Relaxed structures from a DFT study of interstitial H at the coincidence interface of NiAl(110) with Ta-terminated WC-type TaN(0001)

They can include metastable forms and reference structures, such as a clean host or a free molecule. Learned potentials proposed many of the starting structures, and made any amorphous part.

A periodic cell (Al78HN60Ni78Ta80), relaxed in r2SCAN with the first 66 atoms held:
297
Lattice="-8.5906 8.0993 0 -5.7271 -12.149 0 -0.0582 0.4346 23.472" pbc="T T T"
Ni -6.718 -8.091 0.208
Ni -8.602 -3.862 0.227
Ni -9.191 -7.837 0.317
Ni -6.102 -4.305 0.259
Ni -3.56 -4.176 0.258
Ni -12.082 -3.805 0.308
Ni -11.728 -0.152 0.332
Ni -0.564 -0.095 0.284
Ni -8.913 0.208 0.302
Ni -9.167 4.173 0.252
Ni -5.968 4.305 0.345
Al -4.942 -9.923 0.364
Al -4.818 -6.424 0.356
Al -10.448 -5.653 0.384
Al -2.179 -2.166 0.442
Al -10.343 -2.115 0.378
Al -7.555 -1.764 0.414
Al -1.997 1.885 0.4
Al -10.459 2.085 0.374
Al -7.443 2.376 0.408
Al -7.668 6.096 0.378
Al -4.993 -2.033 0.492
Ni -3.462 -0.178 0.512
Ni -6.156 0.343 0.475
Al -4.598 2.141 0.517
Al -7.687 -6.005 0.758
N -4.347 -6.405 20.047
N -5.057 -9.253 20.054
N -7.192 -7.238 20.104
N -9.377 -5.212 20.108
N -6.496 -4.389 20.088
N -3.619 -3.574 20.053
N -11.529 -3.186 20.069
N -8.662 -2.391 20.101
N -5.774 -1.571 20.094
N -2.891 -0.736 20.09
N -10.801 -0.348 20.075
N -7.946 0.446 20.101
N -5.075 1.257 20.11
N -2.199 2.089 20.079
N -10.095 2.502 20.054
N -7.24 3.281 20.074
N -4.354 4.089 20.077
N -9.35 5.323 20.077
N -6.504 6.116 20.08
N -8.64 8.171 20.066
Ta -6.258 -10.439 21.516
Ta -8.389 -8.433 21.543
Ta -5.473 -7.631 21.539
Ta -10.57 -6.49 21.504
Ta -4.807 -4.744 21.475
Ta -12.706 -4.4 21.525
Ta -6.971 -2.798 21.55
Ta -4.045 -1.955 21.532
Ta -12.017 -1.556 21.528
Ta -1.183 -1.141 21.531
Ta -9.159 -0.771 21.541
Ta -11.3 1.288 21.519
Ta -8.502 2.066 21.524
Ta -5.632 2.887 21.543
Ta -10.563 4.123 21.522
Ta -7.689 4.861 21.549
Ta -7.681 -5.612 21.599
Ta -9.924 -3.611 21.555
Ta -6.274 0.002 21.598
Ta -3.388 0.92 21.597
Ni -3.383 -6.099 2.349
Ni -11.931 -1.97 2.34
Ni -6.307 -10.109 2.407
Al -4.821 -8.114 2.394
Ni -11.89 -5.938 2.376
Al -13.412 -3.988 2.357
Al -4.814 -4.049 2.413
Al -1.972 -4.038 2.374
Al -10.451 -3.921 2.402
Ni -8.969 -1.925 2.43
Al -1.961 -0.008 2.429
Al -10.439 0.057 2.374
Ni -9.022 2.125 2.375
Al -7.61 4.182 2.377
Ni -9.128 6.115 2.38
Al -7.706 -8.068 2.471
Ni -6.171 -6.07 2.539
Al -7.594 -3.966 2.471
Ni -3.464 -2.007 2.512
Ni -6.232 -1.93 2.542
Al -7.61 0.133 2.451
Al -4.812 0.071 2.518
Ni -6.158 2.144 2.491
Ni -3.345 2.054 2.525
Al -4.763 4.154 2.454
Ni -9.139 -5.988 2.579
Al -4.791 -10.055 4.389
Ni -3.372 -3.963 4.424
Ni -11.948 -3.95 4.381
Al -10.491 -1.955 4.412
Al -1.927 -1.968 4.448
Ni -11.915 0.051 4.386
Ni -0.5 0.052 4.415
Al -10.504 2.095 4.397
Ni -9.074 4.129 4.373
Ni -6.209 4.109 4.447
Al -7.64 6.148 4.404
Al -7.657 -10.062 4.481
Ni -9.111 -8.021 4.515
Ni -6.23 -8.03 4.455
Al -10.551 -5.991 4.518
Al -7.66 -6.012 4.522
Al -4.756 -6.024 4.465
Ni -9.072 -3.991 4.481
Ni -6.224 -4.014 4.49
Al -7.653 -1.961 4.523
Al -4.824 -1.958 4.537
Ni -3.375 0.049 4.512
Ni -9.06 0.075 4.46
Ni -6.237 0.084 4.541
Al -7.65 2.111 4.471
Al -4.792 2.093 4.528
Ni -6.208 -10.018 6.428
Al -4.758 -8.014 6.428
Ni -3.343 -5.962 6.44
Al -13.387 -3.967 6.404
Ni -11.939 -1.958 6.412
Al -10.516 0.074 6.438
Al -10.496 4.132 6.424
Al -7.63 4.109 6.445
Ni -9.053 6.147 6.449
Al -7.653 -8.008 6.505
Ni -11.981 -5.983 6.513
Ni -6.209 -6.008 6.519
Al -10.533 -3.99 6.475
Al -7.666 -3.978 6.543
Al -4.82 -3.958 6.467
Ni -9.111 -1.969 6.507
Ni -3.342 -1.949 6.498
Al -7.68 0.064 6.545
Al -1.919 0.084 6.457
Ni -9.097 2.103 6.472
Ni -3.356 2.113 6.512
Al -4.821 4.118 6.541
Ni -9.111 -6.008 6.566
Ni -6.252 -1.936 6.575
Al -4.789 0.072 6.559
Ni -6.231 2.064 6.552
Ni -12.047 -4.011 8.438
Ni -3.402 -3.93 8.38
Al -13.376 -1.935 8.423
Ni -11.922 0.05 8.434
Ni -0.492 0.112 8.405
Ni -9.031 4.087 8.401
Al -7.621 -9.979 8.498
Ni -9.077 -7.997 8.547
Ni -6.149 -7.964 8.473
Al -4.757 -5.952 8.501
Al -10.555 -2.018 8.508
Al -1.859 -1.917 8.484
Ni -9.184 0.027 8.537
Ni -3.255 0.109 8.532
Al -10.562 2.079 8.475
Al -7.677 6.095 8.536
Al -10.586 -6.055 8.571
Al -7.638 -5.931 8.561
Ni -9.157 -4 8.563
Ni -6.184 -3.912 8.573
Al -7.708 -1.961 8.589
Al -4.747 -1.882 8.559
Ni -6.247 0.066 8.613
Al -7.711 2.024 8.552
Al -4.746 2.081 8.575
Ni -6.271 4.029 8.595
Al -10.545 4.138 10.195
Ni -6.145 -9.805 10.414
Ni -12.034 -2.198 10.449
Al -4.61 -7.962 10.452
Al -7.516 -7.741 10.487
Al -10.786 -4.2 10.511
Al -13.597 -4.031 10.455
Al -1.852 0.272 10.54
Ni -6.008 -5.832 10.598
Ni -3.484 -5.781 10.626
Al -7.688 -4.014 10.572
Al -4.744 -3.621 10.566
Ni -6.382 -1.767 10.644
Al -10.608 -0.124 10.555
Al -4.652 -0.07 10.575
Al -7.835 0.212 10.589
Ni -6.042 1.898 10.616
Ni -3.229 2.243 10.633
Al -7.71 3.723 10.594
Al -4.764 4.128 10.576
Ni -9.174 -5.946 10.707
Ni -9.179 -2.104 10.664
Ni -2.913 -1.829 10.711
Ni -8.991 5.859 10.693
Ni -6.457 5.96 10.701
Ni -9.608 2.043 10.752
H -6.797 -8.87 12.16
Ta -6.245 -10.578 12.839
Ta -11.97 -1.509 12.831
Ta -10.547 4.105 12.825
Ta -8.528 -8.447 12.907
Ta -5.578 -7.615 12.917
Ta -10.557 -6.4 12.9
Ta -7.677 -5.665 12.883
Ta -4.836 -4.859 12.924
Ta -12.622 -4.393 12.891
Ta -9.764 -3.564 12.893
Ta -6.973 -2.777 12.903
Ta -4.187 -1.989 12.868
Ta -1.239 -1.187 12.878
Ta -9.111 -0.722 12.909
Ta -6.276 0.064 12.898
Ta -3.42 0.857 12.886
Ta -11.244 1.286 12.881
Ta -8.327 2.087 12.885
Ta -5.569 2.908 12.907
Ta -7.666 4.972 12.949
N -5.062 -9.271 14.327
N -9.341 -5.204 14.348
N -3.645 -3.59 14.321
N -11.473 -3.164 14.334
N -2.93 -0.77 14.326
N -10.781 -0.341 14.345
N -2.215 2.064 14.334
N -10.05 2.481 14.322
N -9.354 5.327 14.341
N -8.631 8.145 14.333
N -7.231 -7.245 14.362
N -4.35 -6.44 14.352
N -6.501 -4.411 14.352
N -8.633 -2.359 14.363
N -5.795 -1.567 14.359
N -7.912 0.464 14.371
N -5.065 1.272 14.353
N -7.205 3.314 14.38
N -4.362 4.121 14.37
N -6.476 6.143 14.372
Ta -10.552 4.107 15.742
Ta -6.257 -10.478 15.751
Ta -8.408 -8.454 15.778
Ta -5.543 -7.647 15.77
Ta -10.549 -6.415 15.785
Ta -7.69 -5.614 15.78
Ta -4.827 -4.806 15.769
Ta -12.694 -4.388 15.766
Ta -9.831 -3.581 15.774
Ta -6.972 -2.78 15.783
Ta -4.111 -1.971 15.763
Ta -11.981 -1.562 15.752
Ta -1.25 -1.158 15.76
Ta -9.117 -0.748 15.78
Ta -6.256 0.058 15.784
Ta -3.395 0.861 15.771
Ta -11.264 1.273 15.761
Ta -8.402 2.087 15.775
Ta -5.542 2.893 15.786
Ta -7.689 4.922 15.787
N -5.064 -9.261 17.199
N -7.214 -7.234 17.22
N -4.349 -6.426 17.202
N -9.355 -5.208 17.225
N -6.502 -4.402 17.22
N -3.629 -3.584 17.199
N -11.505 -3.181 17.209
N -8.643 -2.374 17.224
N -5.779 -1.564 17.223
N -2.916 -0.751 17.212
N -10.791 -0.348 17.208
N -7.926 0.459 17.225
N -5.062 1.267 17.227
N -2.2 2.078 17.21
N -10.076 2.491 17.2
N -7.212 3.293 17.224
N -4.349 4.1 17.224
N -9.364 5.323 17.206
N -6.495 6.134 17.218
N -8.642 8.158 17.201
Ta -6.258 -10.467 18.643
Ta -5.543 -7.631 18.649
Ta -4.828 -4.796 18.638
Ta -12.702 -4.398 18.649
Ta -11.987 -1.561 18.645
Ta -11.272 1.276 18.642
Ta -10.553 4.115 18.637
Ta -8.406 -8.448 18.663
Ta -10.555 -6.428 18.66
Ta -7.691 -5.614 18.683
Ta -9.84 -3.592 18.666
Ta -6.979 -2.778 18.669
Ta -4.108 -1.958 18.656
Ta -1.245 -1.15 18.652
Ta -9.125 -0.758 18.664
Ta -6.259 0.051 18.679
Ta -3.394 0.868 18.672
Ta -8.411 2.076 18.657
Ta -5.546 2.88 18.67
Ta -7.693 4.916 18.659

A periodic cell (Al78HN60Ni78Ta80), relaxed in r2SCAN with the first 66 atoms held:
297
Lattice="-8.5906 8.0993 0 -5.7271 -12.149 0 -0.0582 0.4346 23.472" pbc="T T T"
Ni -6.718 -8.091 0.208
Ni -8.602 -3.862 0.227
Ni -9.191 -7.837 0.317
Ni -6.102 -4.305 0.259
Ni -3.56 -4.176 0.258
Ni -12.082 -3.805 0.308
Ni -11.728 -0.152 0.332
Ni -0.564 -0.095 0.284
Ni -8.913 0.208 0.302
Ni -9.167 4.173 0.252
Ni -5.968 4.305 0.345
Al -4.942 -9.923 0.364
Al -4.818 -6.424 0.356
Al -10.448 -5.653 0.384
Al -2.179 -2.166 0.442
Al -10.343 -2.115 0.378
Al -7.555 -1.764 0.414
Al -1.997 1.885 0.4
Al -10.459 2.085 0.374
Al -7.443 2.376 0.408
Al -7.668 6.096 0.378
Al -4.993 -2.033 0.492
Ni -3.462 -0.178 0.512
Ni -6.156 0.343 0.475
Al -4.598 2.141 0.517
Al -7.687 -6.005 0.758
N -4.347 -6.405 20.047
N -5.057 -9.253 20.054
N -7.192 -7.238 20.104
N -9.377 -5.212 20.108
N -6.496 -4.389 20.088
N -3.619 -3.574 20.053
N -11.529 -3.186 20.069
N -8.662 -2.391 20.101
N -5.774 -1.571 20.094
N -2.891 -0.736 20.09
N -10.801 -0.348 20.075
N -7.946 0.446 20.101
N -5.075 1.257 20.11
N -2.199 2.089 20.079
N -10.095 2.502 20.054
N -7.24 3.281 20.074
N -4.354 4.089 20.077
N -9.35 5.323 20.077
N -6.504 6.116 20.08
N -8.64 8.171 20.066
Ta -6.258 -10.439 21.516
Ta -8.389 -8.433 21.543
Ta -5.473 -7.631 21.539
Ta -10.57 -6.49 21.504
Ta -4.807 -4.744 21.475
Ta -12.706 -4.4 21.525
Ta -6.971 -2.798 21.55
Ta -4.045 -1.955 21.532
Ta -12.017 -1.556 21.528
Ta -1.183 -1.141 21.531
Ta -9.159 -0.771 21.541
Ta -11.3 1.288 21.519
Ta -8.502 2.066 21.524
Ta -5.632 2.887 21.543
Ta -10.563 4.123 21.522
Ta -7.689 4.861 21.549
Ta -7.681 -5.612 21.599
Ta -9.924 -3.611 21.555
Ta -6.274 0.002 21.598
Ta -3.388 0.92 21.597
Ni -3.379 -6.102 2.348
Ni -11.928 -1.972 2.342
Ni -6.303 -10.112 2.408
Al -4.817 -8.117 2.395
Ni -11.885 -5.941 2.373
Al -4.81 -4.052 2.411
Al -13.407 -3.991 2.358
Al -1.967 -4.041 2.375
Al -10.446 -3.923 2.4
Ni -8.965 -1.927 2.429
Al -1.957 -0.012 2.429
Al -10.435 0.055 2.373
Ni -9.018 2.124 2.379
Al -7.605 4.178 2.379
Ni -9.123 6.113 2.379
Al -7.701 -8.073 2.47
Ni -6.167 -6.072 2.535
Al -7.589 -3.967 2.466
Ni -3.462 -2.01 2.509
Ni -6.229 -1.931 2.538
Al -7.607 0.132 2.451
Al -4.808 0.069 2.518
Ni -3.34 2.049 2.528
Ni -6.153 2.143 2.495
Al -4.757 4.15 2.454
Ni -9.135 -5.991 2.575
Ni -11.937 -3.957 4.383
Ni -3.37 -3.97 4.423
Al -13.376 -1.966 4.392
Al -10.484 -1.96 4.41
Al -1.924 -1.978 4.442
Ni -11.909 0.045 4.386
Ni -0.492 0.039 4.416
Al -10.498 2.09 4.397
Ni -9.066 4.123 4.38
Al -7.628 6.14 4.398
Al -7.646 -10.073 4.486
Ni -9.098 -8.03 4.516
Ni -6.225 -8.038 4.452
Al -10.533 -5.998 4.511
Al -7.652 -6.021 4.518
Al -4.752 -6.033 4.462
Ni -9.06 -3.993 4.475
Ni -6.221 -4.024 4.483
Al -7.643 -1.964 4.52
Al -4.823 -1.964 4.531
Ni -3.368 0.04 4.512
Ni -9.053 0.069 4.457
Ni -6.228 0.082 4.538
Al -7.641 2.107 4.475
Al -4.779 2.086 4.533
Ni -6.195 4.103 4.452
Ni -6.193 -10.042 6.443
Al -4.75 -8.031 6.423
Ni -3.338 -5.977 6.437
Al -13.373 -3.984 6.407
Ni -11.928 -1.972 6.414
Al -10.506 0.065 6.435
Al -10.492 4.118 6.428
Al -7.617 4.097 6.45
Ni -9.043 6.128 6.427
Al -7.64 -8.028 6.509
Ni -11.95 -5.997 6.489
Ni -6.205 -6.025 6.516
Al -10.512 -4 6.47
Al -7.657 -3.99 6.54
Al -4.821 -3.972 6.457
Ni -9.094 -1.975 6.498
Ni -3.349 -1.964 6.485
Al -7.668 0.059 6.541
Al -1.908 0.068 6.459
Ni -9.091 2.095 6.475
Ni -3.336 2.094 6.523
Al -4.795 4.102 6.549
Ni -9.089 -6.024 6.566
Ni -6.244 -1.945 6.576
Al -4.78 0.063 6.56
Ni -6.214 2.057 6.557
Ni -12.006 -4.022 8.431
Ni -3.422 -3.949 8.367
Al -13.356 -1.958 8.442
Al -1.873 -1.937 8.442
Ni -11.913 0.026 8.423
Ni -0.479 0.078 8.418
Ni -9.015 4.087 8.421
Al -7.589 -9.999 8.521
Ni -6.126 -7.982 8.464
Al -4.75 -5.971 8.496
Al -10.529 -2.027 8.501
Ni -9.167 0.023 8.526
Ni -3.247 0.1 8.535
Al -7.7 2.022 8.548
Al -10.56 2.068 8.476
Al -7.631 6.09 8.48
Ni -9.035 -8.017 8.573
Al -10.56 -6.078 8.566
Al -7.62 -5.96 8.575
Ni -9.137 -4.02 8.563
Ni -6.183 -3.93 8.567
Al -7.697 -1.968 8.589
Al -4.748 -1.889 8.559
Ni -6.242 0.065 8.614
Al -4.721 2.071 8.583
Ni -6.244 4.011 8.594
Al -1.987 -3.968 10.178
Al -13.554 -4.001 10.442
Ni -6.107 -9.79 10.479
Al -4.588 -7.971 10.455
Al -7.44 -7.79 10.54
Al -10.757 -4.244 10.512
Ni -11.966 -2.213 10.456
Al -10.59 -0.109 10.544
Al -1.826 0.251 10.548
Ni -9.003 5.975 10.456
Ni -6.009 -5.831 10.588
Ni -3.497 -5.784 10.636
Al -7.682 -4.012 10.573
Al -4.757 -3.623 10.569
Al -4.648 -0.073 10.576
Al -7.833 0.222 10.59
Ni -6.021 1.892 10.62
Al -7.676 3.723 10.585
Al -4.741 4.12 10.579
Ni -9.119 -5.981 10.695
Ni -9.17 -2.103 10.666
Ni -6.385 -1.761 10.651
Ni -2.942 -1.835 10.678
Ni -3.185 2.236 10.658
Ni -6.468 5.949 10.69
Ni -9.613 2.072 10.762
H -9.291 5.303 11.925
Ta -6.286 -10.522 12.834
Ta -11.989 -1.503 12.828
Ta -10.572 4.095 12.845
Ta -8.5 -8.454 12.906
Ta -5.629 -7.642 12.887
Ta -10.554 -6.402 12.895
Ta -7.681 -5.664 12.884
Ta -4.856 -4.874 12.925
Ta -12.633 -4.386 12.893
Ta -9.773 -3.556 12.892
Ta -6.979 -2.774 12.906
Ta -4.191 -1.995 12.863
Ta -1.246 -1.176 12.893
Ta -9.115 -0.715 12.908
Ta -6.279 0.066 12.899
Ta -3.426 0.854 12.89
Ta -11.259 1.278 12.88
Ta -8.334 2.096 12.884
Ta -5.568 2.912 12.909
Ta -7.661 4.971 12.962
N -5.079 -9.27 14.321
N -9.346 -5.202 14.348
N -3.654 -3.596 14.321
N -11.483 -3.162 14.331
N -2.929 -0.765 14.326
N -10.79 -0.341 14.344
N -2.222 2.07 14.334
N -10.062 2.481 14.323
N -8.642 8.152 14.332
N -7.239 -7.246 14.361
N -4.356 -6.441 14.352
N -6.507 -4.411 14.355
N -8.639 -2.356 14.36
N -5.797 -1.565 14.357
N -7.916 0.469 14.37
N -5.069 1.276 14.355
N -7.205 3.319 14.381
N -4.365 4.124 14.373
N -9.361 5.329 14.368
N -6.475 6.146 14.37
Ta -11.988 -1.56 15.749
Ta -6.262 -10.475 15.751
Ta -8.413 -8.452 15.778
Ta -5.55 -7.647 15.762
Ta -10.551 -6.413 15.784
Ta -7.695 -5.613 15.78
Ta -4.832 -4.807 15.77
Ta -12.7 -4.386 15.766
Ta -9.836 -3.579 15.772
Ta -6.977 -2.778 15.783
Ta -4.114 -1.97 15.763
Ta -1.253 -1.155 15.767
Ta -9.122 -0.746 15.779
Ta -6.26 0.059 15.784
Ta -3.4 0.864 15.773
Ta -11.272 1.272 15.76
Ta -8.407 2.089 15.776
Ta -5.544 2.895 15.787
Ta -10.558 4.107 15.75
Ta -7.692 4.925 15.792
N -5.067 -9.259 17.198
N -7.217 -7.232 17.22
N -4.353 -6.427 17.201
N -9.358 -5.206 17.224
N -6.506 -4.401 17.221
N -3.633 -3.583 17.201
N -11.508 -3.179 17.207
N -8.646 -2.372 17.223
N -5.782 -1.563 17.222
N -2.919 -0.75 17.213
N -10.795 -0.348 17.207
N -7.929 0.46 17.224
N -5.066 1.267 17.229
N -2.204 2.079 17.212
N -10.08 2.49 17.201
N -7.215 3.294 17.226
N -4.352 4.102 17.224
N -9.366 5.324 17.21
N -6.497 6.136 17.219
N -8.645 8.16 17.203
Ta -6.259 -10.466 18.643
Ta -5.545 -7.631 18.648
Ta -4.83 -4.796 18.638
Ta -12.704 -4.397 18.649
Ta -11.989 -1.56 18.644
Ta -11.274 1.276 18.642
Ta -10.555 4.115 18.639
Ta -8.408 -8.448 18.663
Ta -10.556 -6.427 18.66
Ta -7.693 -5.613 18.682
Ta -9.842 -3.591 18.665
Ta -6.981 -2.778 18.669
Ta -4.109 -1.958 18.656
Ta -1.246 -1.149 18.654
Ta -9.127 -0.758 18.664
Ta -6.26 0.052 18.679
Ta -3.396 0.868 18.673
Ta -8.413 2.076 18.657
Ta -5.547 2.881 18.67
Ta -7.695 4.916 18.661

A periodic cell (Al78HN60Ni78Ta80), relaxed in r2SCAN with the first 66 atoms held:
297
Lattice="-8.5906 8.0993 0 -5.7271 -12.149 0 -0.0582 0.4346 23.472" pbc="T T T"
Ni -6.718 -8.091 0.208
Ni -8.602 -3.862 0.227
Ni -9.191 -7.837 0.317
Ni -6.102 -4.305 0.259
Ni -3.56 -4.176 0.258
Ni -12.082 -3.805 0.308
Ni -11.728 -0.152 0.332
Ni -0.564 -0.095 0.284
Ni -8.913 0.208 0.302
Ni -9.167 4.173 0.252
Ni -5.968 4.305 0.345
Al -4.942 -9.923 0.364
Al -4.818 -6.424 0.356
Al -10.448 -5.653 0.384
Al -2.179 -2.166 0.442
Al -10.343 -2.115 0.378
Al -7.555 -1.764 0.414
Al -1.997 1.885 0.4
Al -10.459 2.085 0.374
Al -7.443 2.376 0.408
Al -7.668 6.096 0.378
Al -4.993 -2.033 0.492
Ni -3.462 -0.178 0.512
Ni -6.156 0.343 0.475
Al -4.598 2.141 0.517
Al -7.687 -6.005 0.758
N -4.347 -6.405 20.047
N -5.057 -9.253 20.054
N -7.192 -7.238 20.104
N -9.377 -5.212 20.108
N -6.496 -4.389 20.088
N -3.619 -3.574 20.053
N -11.529 -3.186 20.069
N -8.662 -2.391 20.101
N -5.774 -1.571 20.094
N -2.891 -0.736 20.09
N -10.801 -0.348 20.075
N -7.946 0.446 20.101
N -5.075 1.257 20.11
N -2.199 2.089 20.079
N -10.095 2.502 20.054
N -7.24 3.281 20.074
N -4.354 4.089 20.077
N -9.35 5.323 20.077
N -6.504 6.116 20.08
N -8.64 8.171 20.066
Ta -6.258 -10.439 21.516
Ta -8.389 -8.433 21.543
Ta -5.473 -7.631 21.539
Ta -10.57 -6.49 21.504
Ta -4.807 -4.744 21.475
Ta -12.706 -4.4 21.525
Ta -6.971 -2.798 21.55
Ta -4.045 -1.955 21.532
Ta -12.017 -1.556 21.528
Ta -1.183 -1.141 21.531
Ta -9.159 -0.771 21.541
Ta -11.3 1.288 21.519
Ta -8.502 2.066 21.524
Ta -5.632 2.887 21.543
Ta -10.563 4.123 21.522
Ta -7.689 4.861 21.549
Ta -7.681 -5.612 21.599
Ta -9.924 -3.611 21.555
Ta -6.274 0.002 21.598
Ta -3.388 0.92 21.597
Ni -3.38 -6.103 2.347
Ni -11.928 -1.972 2.341
Ni -6.304 -10.112 2.408
Al -4.817 -8.117 2.394
Ni -11.886 -5.94 2.376
Al -4.812 -4.052 2.413
Al -13.408 -3.991 2.357
Al -1.969 -4.04 2.373
Al -10.447 -3.923 2.401
Ni -8.965 -1.928 2.431
Al -1.958 -0.012 2.429
Al -10.434 0.054 2.373
Ni -9.017 2.123 2.374
Al -7.605 4.18 2.376
Ni -9.124 6.113 2.382
Al -7.703 -8.073 2.47
Ni -6.168 -6.074 2.536
Al -7.59 -3.969 2.47
Ni -3.462 -2.01 2.512
Ni -6.229 -1.935 2.543
Al -7.606 0.13 2.451
Al -4.81 0.066 2.518
Ni -3.342 2.049 2.525
Ni -6.154 2.142 2.49
Al -4.759 4.15 2.452
Ni -9.138 -5.992 2.577
Ni -11.939 -3.958 4.379
Ni -3.368 -3.971 4.426
Al -13.374 -1.964 4.39
Al -10.485 -1.961 4.412
Al -1.923 -1.976 4.448
Ni -11.907 0.045 4.386
Ni -0.493 0.043 4.417
Al -10.496 2.09 4.392
Ni -9.065 4.123 4.373
Ni -6.199 4.104 4.446
Al -7.631 6.142 4.403
Al -7.652 -10.072 4.482
Ni -9.107 -8.03 4.513
Ni -6.227 -8.039 4.455
Al -10.542 -5.998 4.518
Al -7.658 -6.021 4.517
Al -4.752 -6.032 4.461
Ni -9.066 -3.996 4.478
Ni -6.221 -4.024 4.492
Al -7.647 -1.968 4.525
Al -4.82 -1.967 4.539
Ni -3.372 0.04 4.511
Ni -9.051 0.07 4.458
Ni -6.231 0.075 4.541
Al -7.639 2.105 4.468
Al -4.786 2.085 4.528
Ni -6.196 -10.033 6.43
Al -4.748 -8.026 6.423
Ni -3.334 -5.971 6.428
Al -13.374 -3.978 6.405
Ni -11.927 -1.968 6.416
Al -10.505 0.066 6.436
Al -10.487 4.124 6.423
Al -7.614 4.101 6.441
Ni -9.042 6.136 6.443
Al -7.651 -8.025 6.501
Ni -11.966 -5.995 6.511
Ni -6.211 -6.022 6.505
Al -10.521 -4 6.474
Al -7.661 -3.99 6.544
Al -4.814 -3.969 6.468
Ni -9.104 -1.977 6.509
Ni -3.336 -1.964 6.503
Al -7.671 0.054 6.547
Al -1.912 0.071 6.455
Ni -9.08 2.096 6.461
Ni -3.352 2.098 6.512
Al -4.805 4.105 6.548
Ni -9.099 -6.021 6.569
Ni -6.247 -1.951 6.58
Al -4.783 0.059 6.56
Ni -6.219 2.053 6.556
Ni -12.024 -4.026 8.437
Ni -3.391 -3.941 8.387
Al -13.358 -1.952 8.432
Ni -11.909 0.061 8.434
Ni -0.485 0.11 8.401
Ni -9.008 4.084 8.39
Al -7.613 -9.997 8.498
Ni -6.144 -7.984 8.45
Al -4.76 -5.966 8.469
Al -10.547 -2.027 8.513
Al -1.845 -1.924 8.481
Ni -9.177 0.019 8.541
Ni -3.252 0.091 8.528
Al -10.537 2.08 8.45
Al -7.664 6.089 8.532
Ni -9.045 -8.013 8.571
Al -10.571 -6.077 8.569
Al -7.628 -5.958 8.57
Ni -9.147 -4.018 8.565
Ni -6.183 -3.923 8.575
Al -7.704 -1.97 8.591
Al -4.742 -1.897 8.562
Ni -6.237 0.057 8.616
Al -7.698 2.015 8.553
Al -4.73 2.07 8.582
Ni -6.259 4.016 8.595
Al -10.507 4.139 10.188
Ni -6.158 -9.838 10.441
Al -4.627 -8.051 10.415
Al -13.584 -4.044 10.437
Al -7.441 -7.792 10.541
Ni -3.439 -5.786 10.497
Al -10.761 -4.246 10.512
Ni -12.003 -2.243 10.474
Al -1.849 0.245 10.535
Ni -6.015 -5.839 10.557
Al -7.682 -4.018 10.575
Al -4.733 -3.633 10.575
Ni -6.378 -1.776 10.645
Al -10.61 -0.131 10.56
Al -4.645 -0.085 10.578
Al -7.829 0.205 10.591
Ni -6.024 1.885 10.623
Al -7.692 3.715 10.594
Al -4.747 4.114 10.577
Ni -9.128 -5.985 10.695
Ni -9.176 -2.112 10.667
Ni -2.911 -1.853 10.706
Ni -9.593 2.033 10.742
Ni -3.194 2.235 10.653
Ni -8.981 5.866 10.702
Ni -6.456 5.94 10.701
H -4.327 -6.415 11.828
Ta -6.282 -10.525 12.824
Ta -11.991 -1.501 12.834
Ta -10.549 4.109 12.825
Ta -8.501 -8.457 12.904
Ta -5.618 -7.638 12.897
Ta -10.555 -6.404 12.896
Ta -7.679 -5.667 12.882
Ta -4.847 -4.866 12.94
Ta -12.635 -4.388 12.884
Ta -9.776 -3.56 12.893
Ta -6.979 -2.776 12.904
Ta -4.187 -1.991 12.871
Ta -1.242 -1.182 12.88
Ta -9.116 -0.72 12.91
Ta -6.277 0.063 12.9
Ta -3.425 0.855 12.889
Ta -11.252 1.287 12.895
Ta -8.328 2.088 12.884
Ta -5.569 2.911 12.908
Ta -7.667 4.972 12.948
N -5.079 -9.27 14.325
N -9.344 -5.203 14.346
N -3.648 -3.587 14.325
N -11.482 -3.16 14.329
N -2.933 -0.768 14.329
N -10.784 -0.337 14.346
N -2.22 2.068 14.332
N -10.053 2.481 14.323
N -9.359 5.328 14.337
N -8.64 8.15 14.328
N -7.238 -7.249 14.362
N -4.353 -6.438 14.38
N -6.504 -4.408 14.356
N -8.638 -2.357 14.361
N -5.797 -1.566 14.358
N -7.913 0.466 14.371
N -5.069 1.273 14.355
N -7.207 3.315 14.379
N -4.364 4.122 14.373
N -6.479 6.145 14.366
Ta -6.261 -10.477 15.748
Ta -10.555 4.108 15.743
Ta -8.413 -8.453 15.777
Ta -5.55 -7.647 15.769
Ta -10.552 -6.414 15.783
Ta -7.694 -5.613 15.78
Ta -4.829 -4.805 15.777
Ta -12.699 -4.386 15.761
Ta -9.835 -3.58 15.772
Ta -6.976 -2.778 15.783
Ta -4.114 -1.969 15.764
Ta -11.986 -1.559 15.751
Ta -1.252 -1.156 15.76
Ta -9.12 -0.747 15.781
Ta -6.258 0.059 15.785
Ta -3.399 0.862 15.772
Ta -11.268 1.274 15.767
Ta -8.404 2.089 15.775
Ta -5.544 2.895 15.786
Ta -7.691 4.924 15.786
N -5.067 -9.26 17.199
N -7.217 -7.233 17.221
N -4.352 -6.426 17.206
N -9.357 -5.206 17.224
N -6.505 -4.401 17.222
N -3.63 -3.582 17.201
N -11.508 -3.179 17.206
N -8.646 -2.373 17.224
N -5.782 -1.563 17.223
N -2.918 -0.75 17.213
N -10.794 -0.348 17.209
N -7.928 0.46 17.225
N -5.065 1.268 17.228
N -2.204 2.078 17.212
N -10.078 2.492 17.202
N -7.214 3.294 17.224
N -4.352 4.101 17.224
N -9.365 5.324 17.205
N -6.497 6.136 17.216
N -8.645 8.159 17.2
Ta -6.259 -10.467 18.642
Ta -5.545 -7.631 18.65
Ta -4.829 -4.796 18.64
Ta -12.704 -4.398 18.647
Ta -11.988 -1.561 18.645
Ta -11.273 1.277 18.643
Ta -10.554 4.116 18.638
Ta -8.408 -8.448 18.663
Ta -10.556 -6.427 18.659
Ta -7.693 -5.613 18.682
Ta -9.842 -3.591 18.665
Ta -6.98 -2.778 18.67
Ta -4.109 -1.957 18.657
Ta -1.246 -1.15 18.652
Ta -9.127 -0.758 18.664
Ta -6.26 0.052 18.68
Ta -3.395 0.868 18.673
Ta -8.412 2.077 18.657
Ta -5.547 2.881 18.67
Ta -7.694 4.916 18.658
